Relaxed structures: In0.3125Al0.125Ga0.5625As/InP on InP(001)

Each layer is strained to the substrate's lattice, and an alloy is one quasirandom cell.

A superlattice of the two layers (Al2As24Ga13In33P24), relaxed in r2SCAN:
96
Lattice="8.3226 0 0 0 8.3226 0 0 0 34.7412" pbc="T T T"
Ga 8.303 4.185 0.619
Ga 4.184 4.181 0.68
Ga 4.187 8.3 0.696
In 8.3 8.305 0.674
As 2.057 4.167 1.95
As 6.27 4.25 2.048
As 2.174 8.321 2.078
As 6.153 8.219 2.176
In 2.067 2.126 3.567
In 6.252 2.114 3.572
In 2.066 6.2 3.575
Ga 6.244 6.191 3.579
As 4.25 6.128 5.013
As 4.158 2.186 5.097
As 8.225 6.239 5.083
As 0 2.073 5.169
Ga 4.176 4.177 6.48
Ga 8.306 4.174 6.48
In 4.173 8.298 6.484
Al 8.304 8.302 6.493
As 2.092 4.172 7.829
As 6.23 4.161 7.85
As 1.981 8.31 7.934
As 6.336 -0.001 7.954
Al 2.077 2.11 9.238
Ga 6.244 2.115 9.248
Ga 2.077 6.207 9.236
Ga 6.244 6.208 9.241
As 4.173 2.082 10.615
As 8.314 2.195 10.581
As 8.321 6.136 10.563
As 4.161 6.239 10.595
Ga 4.174 4.177 11.98
Ga 8.304 4.181 12.018
Ga 4.18 8.307 11.984
In 8.304 8.315 12.002
As 2.088 4.165 13.313
As 2.186 0.004 13.39
As 6.228 4.25 13.394
As 6.138 8.233 13.471
In 2.107 2.107 14.914
In 6.214 2.101 14.912
In 2.102 6.223 14.913
Ga 6.211 6.222 14.893
As 8.216 6.242 16.331
As 8.321 2.081 16.436
As 4.262 6.218 16.388
As 4.161 2.101 16.495
In 4.182 4.19 18.024
In 8.301 4.189 17.963
In 4.182 8.294 17.979
In 8.301 8.295 17.962
P 2.065 4.186 19.433
P 2.075 8.297 19.418
P 6.258 4.168 19.479
P 6.247 8.316 19.464
In 2.076 2.077 20.876
In 6.247 2.077 20.925
In 2.076 6.246 20.925
In 6.247 6.246 20.939
P 0.013 2.08 22.374
P 4.149 2.081 22.366
P 0.004 6.244 22.396
P 4.158 6.243 22.389
In 0.005 0.006 23.847
In 4.158 0.006 23.845
In 0.004 4.157 23.847
In 4.158 4.157 23.846
P 2.08 0.002 25.312
P 6.245 0.003 25.307
P 2.081 4.161 25.317
P 6.244 4.16 25.312
In 2.077 2.078 26.777
In 6.248 2.078 26.777
In 2.077 6.246 26.777
In 6.248 6.246 26.777
P 4.162 2.07 28.229
P 4.16 6.255 28.235
P 0.002 2.078 28.251
P 0.004 6.246 28.256
In 0.006 0.004 29.729
In 4.158 0.005 29.715
In 0.007 4.159 29.718
In 4.158 4.158 29.67
P 6.22 4.158 31.142
P 2.088 0.014 31.205
P 6.237 0.005 31.184
P 2.107 4.149 31.164
In 6.217 2.1 32.63
In 2.111 6.225 32.628
In 6.215 6.225 32.616
In 2.112 2.1 32.68
P 8.319 6.151 34.034
P 8.301 2.176 34.081
P 4.169 6.244 34.144
P 4.192 2.078 34.188
